Relaxed crystal structures

NiHf2S4 (P-3m1), relaxed in r2SCAN:
{"group": "P-3m1", "cell": {"a": 7.265, "c": 5.812}, "sites": [["Hf", "1a", 0, 0, 0], ["Hf", "3e", 0.5, 0, 0], ["S", "6i", 0.1638, 0.8362, 0.2509], ["S", "2d", "1/3", "2/3", 0.7417], ["Ni", "2d", "1/3", "2/3", 0.3446]]}

NiHf3S6 (P31m), relaxed in r2SCAN:
{"group": "P31m", "cell": {"a": 6.288, "c": 5.829}, "sites": [["Ni", "1a", 0, 0, 0.345], ["Hf", "3c", 0.3356, 0, 0.0039], ["S", "3c", 0.6605, 0, 0.2534], ["S", "1a", 0, 0, 0.7469], ["S", "2b", "1/3", "2/3", 0.7551]]}

PdHfS2 (P3m1), relaxed in r2SCAN:
{"group": "P3m1", "cell": {"a": 3.821, "c": 6.086}, "sites": [["Hf", "1a", 0, 0, 0], ["S", "1b", "1/3", "2/3", 0.2153], ["S", "1c", "2/3", "1/3", 0.7651], ["Pd", "1c", "2/3", "1/3", 0.3568]]}

PdHfS2 (P21/m), relaxed in r2SCAN:
{"group": "P2_1/m", "cell": {"a": 6.541, "b": 3.684, "c": 6.252, "beta": 90.66}, "sites": [["Hf", "2e", 0.2482, 0.25, 0.0473], ["Pd", "2e", 0.8751, 0.25, 0.6104], ["S", "2e", 0.8958, 0.25, 0.2115], ["S", "2e", 0.5491, 0.25, 0.7659]]}

NiHf2S4 (C2/m), relaxed in r2SCAN:
{"group": "C2/m", "cell": {"a": 12.577, "b": 7.249, "c": 8.541, "beta": 137.13}, "sites": [["Ni", "4i", 0.254, 0, 0.8484], ["Hf", "4i", 0.2523, 0, 0.5119], ["Hf", "4h", 0, 0.2407, 0.5], ["S", "4i", 0.4568, 0, 0.2472], ["S", "4i", 0.0401, 0, 0.7588], ["S", "8j", 0.2921, 0.2556, 0.7511]]}

NiHf2S4 (P-1), relaxed in r2SCAN:
{"group": "P-1", "cell": {"a": 7.26, "b": 6.27, "c": 6.849, "alpha": 62.72, "beta": 74.53, "gamma": 90.06}, "sites": [["Ni", "2i", 0.7895, 0.9064, 0.8484], ["Hf", "2i", 0.88, 0.7562, 0.4979], ["Hf", "2i", 0.6278, 0.2389, 0.5077], ["S", "2i", 0.687, 0.7103, 0.2483], ["S", "2i", 0.0671, 0.7833, 0.7589], ["S", "2i", 0.5586, 0.7833, 0.7517], ["S", "2i", 0.8094, 0.2967, 0.7528]]}

PdZr2S4 (C2/m), relaxed in r2SCAN:
{"group": "C2/m", "cell": {"a": 12.931, "b": 7.433, "c": 8.874, "beta": 136.18}, "sites": [["Pd", "4i", 0.2548, 0, 0.8553], ["Zr", "4i", 0.2636, 0, 0.5341], ["Zr", "4h", 0, 0.2395, 0.5], ["S", "4i", 0.4607, 0, 0.2607], ["S", "4i", 0.0201, 0, 0.733], ["S", "8j", 0.2835, 0.2662, 0.7332]]}

PdHf2S4 (C2/m), relaxed in r2SCAN:
{"group": "C2/m", "cell": {"a": 12.804, "b": 7.361, "c": 8.84, "beta": 135.82}, "sites": [["Pd", "4i", 0.2568, 0, 0.8582], ["Hf", "4i", 0.2641, 0, 0.5354], ["Hf", "4h", 0, 0.2388, 0.5], ["S", "4i", 0.4617, 0, 0.2633], ["S", "4i", 0.0179, 0, 0.7294], ["S", "8j", 0.2821, 0.2683, 0.7299]]}

NiSc2S3 (C2/c), relaxed in r2SCAN:
{"group": "C2/c", "cell": {"a": 11.535, "b": 6.352, "c": 7.291, "beta": 123}, "sites": [["Sc", "8f", 0.1006, 0.7597, 0.028], ["S", "4e", 0, 0.0691, 0.75], ["S", "8f", 0.1532, 0.6007, 0.7345], ["Ni", "4e", 0, 0.4175, 0.75]]}

Ni2Hf3S6 (P31m), relaxed in r2SCAN:
{"group": "P31m", "cell": {"a": 6.308, "c": 5.772}, "sites": [["Ni", "2b", "1/3", "2/3", 0.342], ["Hf", "3c", 0.3318, 0, 0.0002], ["S", "3c", 0.6738, 0, 0.2563], ["S", "1a", 0, 0, 0.749], ["S", "2b", "1/3", "2/3", 0.7429]]}

NiHf3S6 (R3), relaxed in r2SCAN:
{"group": "R3", "cell": {"a": 6.279, "c": 17.545}, "sites": [["Ni", "3a", 0, 0, 0.115], ["Hf", "9b", 0.3329, 0.0031, -0.0008], ["S", "9b", 0.6593, -0.002, 0.0821], ["S", "3a", 0, 0, 0.2474], ["S", "3a", 0, 0, 0.5831], ["S", "3a", 0, 0, 0.9157]]}

NiHf3S6 (I41/amd), relaxed in r2SCAN:
{"group": "I4_1/amd", "origin": 2, "cell": {"a": 7.241, "c": 30.708}, "sites": [["Ni", "8e", 0, 0.25, 0.2083], ["Hf", "8c", 0, 0, 0], ["Hf", "16h", 0, 0.9988, 0.3337], ["S", "16h", 0, 1.0006, 0.2501], ["S", "16h", 0, 0.0049, 0.0824], ["S", "16h", 0, 0.0002, 0.4169]]}

NiHf3S6 (P21/m), relaxed in r2SCAN:
{"group": "P2_1/m", "cell": {"a": 6.288, "b": 10.894, "c": 5.833, "beta": 90.05}, "sites": [["Ni", "2e", 0.0819, 0.75, 0.346], ["Hf", "2e", 0.7484, 0.75, 0.004], ["Hf", "4f", 0.2482, 0.9172, 0.0079], ["S", "2e", 0.0815, 0.75, 0.7467], ["S", "2e", 0.4212, 0.75, 0.2535], ["S", "4f", 0.9124, 0.9204, 0.2527], ["S", "4f", 0.4183, 0.084, 0.245]]}
